Relaxed structures: P63/mmc RhTe(10-10) on P63/mmc Mg(10-11)

4 cells of RhTe(10-10) on 5 of Mg(10-11), with [2-423] along [4-51-3]; the film is strained by +3.6% and −2.0% in the plane and −0.6% along its normal. The learned potential PET-MAD placed the film on the substrate, for up to three pairs of terminations. DFT then relaxed up to 6 Å on each side of the interface, with the rest of the substrate held and the rest of the film rigid, and the same atoms of each slab alone.

The interface (50 Mg, 32 Rh and 32 Te atoms), relaxed in r2SCAN+rVV10:
114
Lattice="-7.8544 -5.9012 0 7.8544 -5.9012 0 0 0 38.4" pbc="T T F"
Mg 0.004 -10.304 7.096
Mg -4.709 -4.403 7.096
Mg -1.567 -4.403 7.096
Mg 1.575 -4.403 7.096
Mg 4.717 -4.403 7.096
Mg -3.138 -7.115 7.442
Mg 0.004 -7.115 7.442
Mg 3.145 -7.115 7.442
Mg -1.567 -1.214 7.442
Mg 1.575 -1.214 7.442
Mg -1.567 -8.97 9.479
Mg 1.575 -8.971 9.479
Mg -3.138 -3.069 9.479
Mg 0.004 -3.069 9.479
Mg 3.145 -3.069 9.479
Mg 0.001 -11.716 9.9
Mg -4.712 -5.815 9.9
Mg -1.57 -5.814 9.9
Mg 1.572 -5.815 9.9
Mg 4.714 -5.815 9.9
Mg -3.142 -7.667 11.907
Mg 0 -7.667 11.907
Mg 3.142 -7.667 11.907
Mg -1.571 -1.766 11.907
Mg 1.571 -1.766 11.907
Mg -1.571 -10.408 12.309
Mg 1.571 -10.408 12.309
Mg -3.142 -4.507 12.309
Mg 0 -4.507 12.309
Mg 3.142 -4.507 12.309
Mg -4.708 -6.405 14.282
Mg 4.735 -6.413 14.267
Mg 1.57 -6.337 14.297
Mg -0.003 -0.557 14.294
Mg -1.589 -6.333 14.357
Mg -3.152 -9.025 14.77
Mg 3.163 -9.031 14.767
Mg 0.007 -8.943 14.783
Mg -1.557 -3.194 14.897
Mg 1.561 -3.18 14.883
Mg -6.316 -5.069 16.375
Mg 6.333 -5.045 16.413
Mg 3.222 -5.2 16.529
Mg -3.243 -5.166 16.643
Mg 0.033 -5.266 16.694
Mg 4.589 -7.794 17.406
Mg -4.54 -7.675 17.386
Mg 1.532 -7.808 17.648
Mg 0.002 -1.646 17.67
Mg -1.587 -7.675 18.021
Te -1.755 -4.116 18.798
Te 1.96 -3.893 18.791
Rh 3.248 -6.14 18.988
Te 5.622 -4.651 19.017
Te -5.863 -4.484 19.004
Rh -3.56 -5.959 19.288
Rh 0.325 -6.028 19.266
Rh 3.889 -8.771 20.022
Rh -0.079 -11.74 20.085
Rh -3.834 -8.656 20.064
Rh 0.065 -8.732 20.131
Rh 0.045 -2.788 20.211
Te 2.004 -7.242 21.011
Te -1.847 -7.149 20.991
Te 5.864 -7.374 21.191
Te -5.829 -7.25 21.173
Te 0.003 -10.228 22.31
Te -3.879 -4.303 22.285
Te 0.062 -4.343 22.317
Te 3.942 -4.241 22.282
Rh -1.911 -5.824 23.319
Rh 2.03 -5.85 23.287
Rh 5.856 -5.795 23.35
Rh 2.013 -8.751 23.431
Rh -5.841 -5.777 23.389
Rh -1.948 -8.765 23.46
Rh -1.901 -2.879 23.47
Rh 1.97 -2.865 23.465
Te -3.894 -7.29 24.558
Te 0.033 -7.29 24.558
Te 3.96 -7.29 24.558
Te 0.033 -1.389 24.558
Te -1.93 -10.241 25.689
Te 1.997 -10.241 25.689
Te -1.93 -4.34 25.689
Te 1.997 -4.34 25.689
Rh 0.031 -11.715 26.869
Rh -3.893 -8.768 26.869
Rh 0.034 -8.768 26.869
Rh 3.961 -8.768 26.869
Rh -3.896 -5.814 26.869
Rh 0.031 -5.814 26.869
Rh 3.958 -5.814 26.869
Rh 0.034 -2.866 26.869
Te -5.858 -7.291 27.938
Te -1.931 -7.291 27.938
Te 1.996 -7.291 27.938
Te 5.923 -7.291 27.938
Te 0.029 -10.243 29.201
Te -3.898 -4.342 29.201
Te 0.029 -4.342 29.201
Te 3.956 -4.342 29.201
Rh -1.936 -8.693 30.137
Rh 1.991 -8.693 30.137
Rh -5.859 -5.894 30.14
Rh -1.932 -5.894 30.14
Rh 1.995 -5.894 30.14
Rh 5.922 -5.894 30.14
Rh -1.936 -2.792 30.137
Rh 1.991 -2.792 30.137
Te -3.898 -7.293 31.384
Te 0.029 -7.293 31.384
Te 3.956 -7.293 31.384
Te 0.029 -1.392 31.384

The strained slab of P63/mmc RhTe(10-10) alone (32 Rh and 32 Te atoms), relaxed in r2SCAN+rVV10:
64
Lattice="-7.8544 -5.9012 0 7.8544 -5.9012 0 0 0 25.6" pbc="T T F"
Te -1.927 -10.253 6.587
Te 2 -10.253 6.587
Te -1.928 -4.352 6.587
Te 2 -4.352 6.587
Rh 0.036 -11.667 7.826
Rh -3.891 -8.839 7.825
Rh 0.037 -8.839 7.825
Rh -3.891 -5.766 7.826
Rh 0.036 -5.766 7.826
Rh 3.963 -5.766 7.826
Rh -3.891 -2.938 7.825
Rh 0.037 -2.938 7.825
Te -5.854 -7.302 8.746
Te -1.927 -7.302 8.746
Te 2 -7.302 8.746
Te 5.927 -7.302 8.746
Te 0.038 -10.252 9.996
Te -3.889 -4.351 9.996
Te 0.038 -4.351 9.996
Te 3.965 -4.351 9.996
Rh -1.926 -8.775 11.081
Rh 2.001 -8.775 11.081
Rh -5.853 -5.828 11.081
Rh -1.926 -5.828 11.081
Rh 2.001 -5.828 11.081
Rh 5.928 -5.828 11.081
Rh -1.926 -2.874 11.081
Rh 2.001 -2.874 11.081
Te -3.889 -7.301 12.235
Te 0.038 -7.301 12.235
Te 3.965 -7.301 12.235
Te 0.038 -1.4 12.235
Te -1.925 -10.252 13.365
Te 2.002 -10.252 13.365
Te -1.925 -4.35 13.365
Te 2.002 -4.35 13.365
Rh 0.036 -11.726 14.545
Rh -3.888 -8.778 14.545
Rh 0.039 -8.778 14.545
Rh 3.966 -8.778 14.545
Rh -3.891 -5.825 14.545
Rh 0.036 -5.825 14.545
Rh 3.963 -5.825 14.545
Rh 0.039 -2.877 14.545
Te -5.853 -7.301 15.614
Te -1.926 -7.301 15.614
Te 2.001 -7.301 15.614
Te 5.928 -7.301 15.614
Te 0.034 -10.253 16.878
Te -3.893 -4.352 16.878
Te 0.034 -4.352 16.878
Te 3.961 -4.352 16.878
Rh -1.931 -8.703 17.814
Rh 1.996 -8.703 17.814
Rh -5.854 -5.904 17.817
Rh -1.927 -5.904 17.817
Rh 2 -5.904 17.817
Rh 5.927 -5.904 17.817
Rh -1.931 -2.802 17.814
Rh 1.996 -2.802 17.814
Te -3.893 -7.304 19.06
Te 0.034 -7.304 19.06
Te 3.961 -7.304 19.06
Te 0.034 -1.403 19.06
